Relaxed structures: P-3m1 MgCl2(0001) on Fm-3m SrF2(111)

9 cells of MgCl2(0001) on 7 of SrF2(111), with [1-210] along [2-31]; the film is strained by −0.4% and −0.4% in the plane and +0.1% along its normal. The learned potential PET-MAD placed the film on the substrate, for up to three pairs of terminations. DFT then relaxed up to 6 Å on each side of the interface, with the rest of the substrate held and the rest of the film rigid, and the same atoms of each slab alone.

The interface (72 Cl, 84 F, 36 Mg and 42 Sr atoms), relaxed in r2SCAN+rVV10:
234
Lattice="-2.0414 10.6073 0 -8.1655 -7.0715 0 0 0 56" pbc="T T F"
F -6.12 -3.534 7.331
F -8.161 0.002 7.331
F -4.078 0.002 7.331
F -10.203 3.538 7.331
F -6.12 3.538 7.331
F -2.037 3.538 7.331
F -4.078 7.074 7.331
Sr -8.164 -2.358 8.147
Sr -4.081 -2.358 8.147
Sr -6.122 1.178 8.147
Sr -2.039 1.178 8.147
Sr -8.164 4.714 8.147
Sr -4.081 4.714 8.147
Sr -2.039 8.249 8.147
F -8.162 -4.715 8.985
F -6.12 -1.179 8.985
F -2.038 -1.179 8.985
F -8.162 2.357 8.985
F -4.079 2.357 8.985
F -6.12 5.893 8.985
F -2.038 5.893 8.985
F -8.164 -2.356 10.623
F -4.081 -2.356 10.623
F -6.123 1.18 10.623
F -2.04 1.18 10.623
F -8.164 4.716 10.623
F -4.081 4.716 10.623
F -2.04 8.252 10.623
Sr -8.168 -4.714 11.463
Sr -6.126 -1.178 11.463
Sr -2.043 -1.178 11.463
Sr -8.168 2.357 11.463
Sr -4.085 2.357 11.463
Sr -6.126 5.893 11.463
Sr -2.043 5.893 11.463
F -6.124 -3.536 12.299
F -8.165 0 12.299
F -4.083 0 12.299
F 0 0 12.299
F -6.124 3.536 12.299
F -2.041 3.536 12.299
F -4.083 7.072 12.299
F -8.165 -4.714 13.966
F -6.124 -1.179 13.966
F -2.041 -1.179 13.966
F -8.165 2.357 13.966
F -4.083 2.357 13.966
F -6.124 5.893 13.966
F -2.041 5.893 13.966
Sr -6.124 -3.536 14.8
Sr -8.165 0 14.8
Sr -4.083 0 14.8
Sr 0 0 14.8
Sr -6.124 3.536 14.8
Sr -2.041 3.536 14.8
Sr -4.083 7.072 14.8
F -8.165 -2.357 15.633
F -4.083 -2.357 15.633
F -6.124 1.179 15.633
F -2.041 1.179 15.633
F -8.165 4.714 15.633
F -4.083 4.714 15.633
F -2.041 8.25 15.633
F -6.124 -3.536 17.3
F -8.165 0 17.3
F -4.083 0 17.3
F 0 0 17.3
F -6.124 3.536 17.3
F -2.041 3.536 17.3
F -4.083 7.072 17.3
Sr -8.165 -2.357 18.133
Sr -4.083 -2.357 18.133
Sr -6.124 1.179 18.133
Sr -2.041 1.179 18.133
Sr -8.165 4.714 18.133
Sr -4.083 4.714 18.133
Sr -2.041 8.25 18.133
F -8.165 -4.714 18.966
F -6.124 -1.179 18.966
F -2.041 -1.179 18.966
F -8.165 2.357 18.966
F -4.083 2.357 18.966
F -6.124 5.893 18.966
F -2.041 5.893 18.966
F -8.165 -2.357 20.633
F -4.083 -2.357 20.633
F -6.124 1.179 20.633
F -2.041 1.179 20.633
F -8.165 4.714 20.633
F -4.083 4.714 20.633
F -2.041 8.25 20.633
Sr -8.165 -4.714 21.469
Sr -6.126 -1.181 21.467
Sr -2.04 -1.18 21.467
Sr -8.165 2.357 21.468
Sr -4.084 2.359 21.468
Sr -6.125 5.893 21.47
Sr -2.042 5.894 21.467
F -8.164 -7.07 22.305
F -6.124 -3.537 22.307
F -8.166 0 22.307
F -4.083 -0.001 22.302
F -6.126 3.536 22.306
F -2.042 3.537 22.306
F -4.083 7.07 22.306
F -8.158 -4.708 23.939
F -6.126 -1.19 23.938
F -2.034 -1.183 23.938
F -8.166 2.363 23.939
F -4.095 2.362 23.938
F -6.128 5.887 23.939
F -2.044 5.894 23.939
Sr -6.126 -3.54 24.788
Sr -8.168 -0.005 24.787
Sr -4.086 -0.006 24.765
Sr -10.199 3.538 24.779
Sr -6.13 3.536 24.785
Sr -2.046 3.544 24.779
Sr -4.078 7.07 24.785
F -6.135 1.159 25.549
F -2.045 1.19 25.508
F -8.173 -2.357 25.584
F -4.068 -2.371 25.551
F -8.165 4.721 25.598
F -4.097 4.716 25.574
F -2.026 8.256 25.575
Cl -7.467 -3.966 28.362
Cl -4.757 -1.561 28.416
Cl -8.146 -0.407 28.352
Cl -5.397 1.946 28.413
Cl -8.852 3.094 28.364
Cl -2.673 4.266 28.378
Cl -6.1 5.472 28.35
Cl -3.416 7.82 28.379
Cl -2.034 0.734 28.455
Mg -6.791 -1.991 29.749
Mg -7.466 1.549 29.746
Mg -8.148 5.071 29.715
Mg -2.025 6.252 29.734
Mg -4.067 0.369 29.839
Mg -1.333 2.709 29.788
Mg -4.737 3.903 29.756
Mg -5.44 7.435 29.756
Mg -2.712 9.779 29.791
Cl -8.123 -5.927 31.142
Cl -5.434 -3.576 31.116
Cl -8.82 -2.376 31.125
Cl -9.509 1.132 31.125
Cl -6.796 3.516 31.116
Cl -4.061 5.858 31.121
Cl -2.708 -1.234 31.174
Cl -6.136 -0.023 31.152
Cl -3.378 2.349 31.173
Cl -7.469 -3.961 34.239
Cl -4.747 -1.604 34.239
Cl -8.149 -0.425 34.239
Cl -2.025 0.754 34.239
Cl -5.427 1.932 34.239
Cl -8.83 3.111 34.239
Cl -2.705 4.289 34.239
Cl -6.108 5.468 34.239
Cl -3.386 7.825 34.239
Mg -6.788 -1.997 35.61
Mg -4.066 0.361 35.61
Mg -7.468 1.539 35.61
Mg -1.344 2.718 35.61
Mg -4.746 3.896 35.61
Mg -8.149 5.075 35.61
Mg -2.025 6.253 35.61
Mg -5.427 7.432 35.61
Mg -2.705 9.789 35.61
Cl -8.148 -5.926 36.98
Cl -5.426 -3.568 36.98
Cl -8.829 -2.39 36.98
Cl -2.704 -1.211 36.98
Cl -6.107 -0.033 36.98
Cl -9.509 1.146 36.98
Cl -3.385 2.325 36.98
Cl -6.787 3.503 36.98
Cl -4.066 5.86 36.98
Cl -7.469 -3.961 40.091
Cl -4.747 -1.604 40.091
Cl -8.149 -0.425 40.091
Cl -2.025 0.754 40.091
Cl -5.427 1.932 40.091
Cl -8.83 3.111 40.091
Cl -2.705 4.289 40.091
Cl -6.108 5.468 40.091
Cl -3.386 7.825 40.091
Mg -6.788 -1.997 41.462
Mg -4.066 0.361 41.462
Mg -7.468 1.539 41.462
Mg -1.344 2.718 41.462
Mg -4.746 3.896 41.462
Mg -8.149 5.075 41.462
Mg -2.025 6.253 41.462
Mg -5.427 7.432 41.462
Mg -2.705 9.789 41.462
Cl -8.148 -5.926 42.833
Cl -5.426 -3.568 42.833
Cl -8.829 -2.39 42.833
Cl -2.704 -1.211 42.833
Cl -6.107 -0.033 42.833
Cl -9.509 1.146 42.833
Cl -3.385 2.325 42.833
Cl -6.787 3.503 42.833
Cl -4.066 5.86 42.833
Cl -7.469 -3.967 45.928
Cl -4.747 -1.61 45.928
Cl -8.149 -0.431 45.928
Cl -2.025 0.747 45.928
Cl -5.427 1.926 45.928
Cl -8.83 3.104 45.928
Cl -2.706 4.283 45.928
Cl -6.108 5.462 45.928
Cl -3.386 7.819 45.928
Mg -6.789 -2.004 47.297
Mg -4.067 0.353 47.297
Mg -7.469 1.531 47.297
Mg -1.345 2.71 47.297
Mg -4.747 3.889 47.297
Mg -8.15 5.067 47.297
Mg -2.026 6.246 47.297
Mg -5.428 7.424 47.297
Mg -2.706 9.781 47.297
Cl -8.148 -5.931 48.68
Cl -5.427 -3.573 48.68
Cl -8.829 -2.395 48.68
Cl -2.705 -1.216 48.68
Cl -6.107 -0.038 48.68
Cl -9.509 1.141 48.68
Cl -3.385 2.32 48.68
Cl -6.787 3.498 48.68
Cl -4.066 5.855 48.68

The strained slab of P-3m1 MgCl2(0001) alone (72 Cl and 36 Mg atoms), relaxed in r2SCAN+rVV10:
108
Lattice="-2.0414 10.6073 0 -8.1655 -7.0715 0 0 0 33.6" pbc="T T F"
Cl -7.472 -3.96 6.665
Cl -4.75 -1.603 6.667
Cl -8.152 -0.426 6.665
Cl -2.028 0.754 6.666
Cl -5.43 1.934 6.663
Cl -8.832 3.111 6.664
Cl -2.707 4.288 6.665
Cl -6.111 5.468 6.664
Cl -3.389 7.825 6.665
Mg -6.793 -1.994 8.047
Mg -4.072 0.364 8.046
Mg -7.473 1.541 8.045
Mg -1.348 2.72 8.047
Mg -4.751 3.899 8.045
Mg -8.154 5.077 8.046
Mg -2.03 6.256 8.047
Mg -5.432 7.434 8.045
Mg -2.71 9.792 8.046
Cl -8.151 -5.924 9.416
Cl -5.43 -3.567 9.416
Cl -8.833 -2.387 9.416
Cl -2.71 -1.208 9.413
Cl -6.111 -0.03 9.416
Cl -9.513 1.147 9.415
Cl -3.388 2.327 9.416
Cl -6.791 3.505 9.415
Cl -4.071 5.863 9.416
Cl -7.464 -3.963 12.496
Cl -4.742 -1.606 12.496
Cl -8.145 -0.427 12.496
Cl -2.021 0.751 12.496
Cl -5.423 1.93 12.496
Cl -8.825 3.109 12.496
Cl -2.701 4.287 12.496
Cl -6.103 5.466 12.496
Cl -3.382 7.823 12.496
Mg -6.783 -1.999 13.867
Mg -4.061 0.358 13.867
Mg -7.464 1.537 13.867
Mg -1.34 2.716 13.867
Mg -4.742 3.894 13.867
Mg -8.144 5.073 13.867
Mg -2.02 6.251 13.867
Mg -5.422 7.43 13.867
Mg -2.701 9.787 13.867
Cl -8.144 -5.928 15.237
Cl -5.422 -3.57 15.237
Cl -8.824 -2.392 15.237
Cl -2.7 -1.213 15.237
Cl -6.102 -0.035 15.237
Cl -9.505 1.144 15.237
Cl -3.381 2.322 15.237
Cl -6.783 3.501 15.237
Cl -4.061 5.858 15.237
Cl -7.464 -3.963 18.348
Cl -4.742 -1.606 18.348
Cl -8.145 -0.427 18.348
Cl -2.021 0.751 18.348
Cl -5.423 1.93 18.348
Cl -8.825 3.109 18.348
Cl -2.701 4.287 18.348
Cl -6.103 5.466 18.348
Cl -3.382 7.823 18.348
Mg -6.783 -1.999 19.719
Mg -4.061 0.358 19.719
Mg -7.464 1.537 19.719
Mg -1.34 2.716 19.719
Mg -4.742 3.894 19.719
Mg -8.144 5.073 19.719
Mg -2.02 6.251 19.719
Mg -5.422 7.43 19.719
Mg -2.701 9.787 19.719
Cl -8.144 -5.928 21.089
Cl -5.422 -3.57 21.089
Cl -8.824 -2.392 21.089
Cl -2.7 -1.213 21.089
Cl -6.102 -0.035 21.089
Cl -9.505 1.144 21.089
Cl -3.381 2.322 21.089
Cl -6.783 3.501 21.089
Cl -4.061 5.858 21.089
Cl -7.464 -3.969 24.184
Cl -4.743 -1.612 24.184
Cl -8.145 -0.433 24.184
Cl -2.021 0.745 24.184
Cl -5.423 1.924 24.184
Cl -8.825 3.102 24.184
Cl -2.701 4.281 24.184
Cl -6.104 5.459 24.184
Cl -3.382 7.817 24.184
Mg -6.784 -2.006 25.554
Mg -4.062 0.351 25.554
Mg -7.465 1.529 25.554
Mg -1.341 2.708 25.554
Mg -4.743 3.886 25.554
Mg -8.145 5.065 25.554
Mg -2.021 6.244 25.554
Mg -5.423 7.422 25.554
Mg -2.701 9.779 25.554
Cl -8.144 -5.933 26.937
Cl -5.422 -3.575 26.937
Cl -8.825 -2.397 26.937
Cl -2.7 -1.218 26.937
Cl -6.103 -0.04 26.937
Cl -9.505 1.139 26.937
Cl -3.381 2.318 26.937
Cl -6.783 3.496 26.937
Cl -4.061 5.853 26.937
